Relaxed point defects in Hf4AlNC2 (P63mc)

Each is one defect in a periodic cell, named by the atoms that it adds and removes. Nearby atoms may have rearranged, and its site needn't be the most stable one. Unless it was free, the lattice is the bulk crystal's, which may come from another functional.

One N vacancy (Al14C28Hf56N13), relaxed in r2SCAN:
111
Lattice="-8.1467 -2.8221 0 6.5173 -5.6442 0 0 0 24.7251" pbc="T T T"
C -3.259 -5.644 0.031
C 0 -5.644 0.031
C 3.259 -5.644 0.033
C -4.888 -2.822 0.033
C -1.629 -2.822 0.033
C 1.629 -2.822 0.032
C 0 0 0.031
Hf -1.629 -6.585 1.296
Hf 1.629 -6.585 1.297
Hf -6.518 -3.763 1.297
Hf -3.258 -3.763 1.297
Hf 0 -3.763 1.297
Hf 3.259 -3.763 1.297
Hf -1.63 -0.941 1.297
N 0.001 -7.526 2.676
N -4.888 -4.703 2.677
N -1.63 -4.703 2.676
N 1.63 -4.704 2.677
N 4.888 -4.704 2.676
N -3.259 -1.881 2.678
N 0 -1.882 2.677
Hf -3.258 -5.645 3.891
Hf -0.001 -5.644 3.891
Hf 3.258 -5.644 3.892
Hf -8.146 -2.821 3.891
Hf -4.888 -2.823 3.892
Hf -1.629 -2.822 3.892
Hf 1.629 -2.822 3.893
Al -1.629 -6.585 6.138
Al 1.627 -6.584 6.137
Al -6.52 -3.763 6.137
Al -3.258 -3.765 6.137
Al 0.001 -3.765 6.137
Al 3.26 -3.76 6.137
Al -1.627 -0.939 6.137
Hf 1.629 -2.822 8.448
Hf -3.261 -5.644 8.464
Hf 0.002 -5.642 8.464
Hf 3.259 -5.641 8.454
Hf -4.891 -2.823 8.454
Hf -1.627 -2.824 8.454
Hf 0.001 -0.003 8.464
C -0.001 -7.527 9.646
C -4.883 -4.704 9.645
C -1.627 -4.704 9.646
C 1.626 -4.708 9.645
C 4.888 -4.702 9.646
C -3.259 -1.881 9.642
C -0.002 -1.877 9.645
Hf 1.64 -6.577 11.045
Hf -3.271 -3.757 11.045
Hf -1.628 -0.954 11.045
Hf -1.629 -6.585 11.072
Hf -6.52 -3.773 11.052
Hf 0.01 -3.76 11.052
Hf 3.251 -3.755 11.052
C -1.628 -8.459 12.401
C -3.253 -5.649 12.401
C -0.007 -5.647 12.401
C 3.269 -5.635 12.388
C -4.901 -2.818 12.388
C -1.627 -2.835 12.388
C 1.629 -2.822 12.385
Hf 0.05 -7.553 13.626
Hf 4.839 -4.733 13.626
Hf -1.631 -4.647 13.626
Hf -4.884 -4.715 13.657
Hf 1.618 -4.702 13.657
Hf -3.259 -1.881 13.656
Hf 0.007 -1.872 13.657
N 1.658 -6.577 15.032
N -6.514 -3.781 15.03
N 0.014 -3.751 15.03
N 3.242 -3.756 15.03
N -3.28 -3.742 15.032
N -1.637 -0.969 15.032
Hf 3.282 -5.625 16.233
Hf -1.624 -2.852 16.233
Hf -4.916 -2.812 16.233
Hf -3.276 -5.631 16.266
Hf 0.02 -5.636 16.266
Hf 1.629 -2.822 16.263
Hf -0.003 -0.021 16.266
Al 0.013 -7.531 18.513
Al -4.86 -4.699 18.498
Al -1.631 -4.69 18.513
Al 1.619 -4.73 18.498
Al 4.877 -4.712 18.513
Al -3.259 -1.881 18.494
Al -0.018 -1.86 18.498
Hf -3.258 -5.643 20.822
Hf 0.001 -5.646 20.822
Hf 3.258 -5.644 20.829
Hf -4.888 -2.822 20.829
Hf -1.629 -2.822 20.829
Hf 1.629 -2.822 20.817
Hf -0.002 0 20.822
C -1.629 -6.585 22.011
C 1.628 -6.586 22.018
C -6.517 -3.765 22.013
C -3.258 -3.763 22.018
C 0.002 -3.761 22.013
C 3.257 -3.762 22.013
C -1.629 -0.94 22.018
Hf 0 -7.526 23.425
Hf -4.889 -4.704 23.424
Hf -1.629 -4.704 23.425
Hf 1.63 -4.703 23.424
Hf 4.888 -4.703 23.425
Hf -3.259 -1.881 23.426
Hf 0 -1.882 23.424
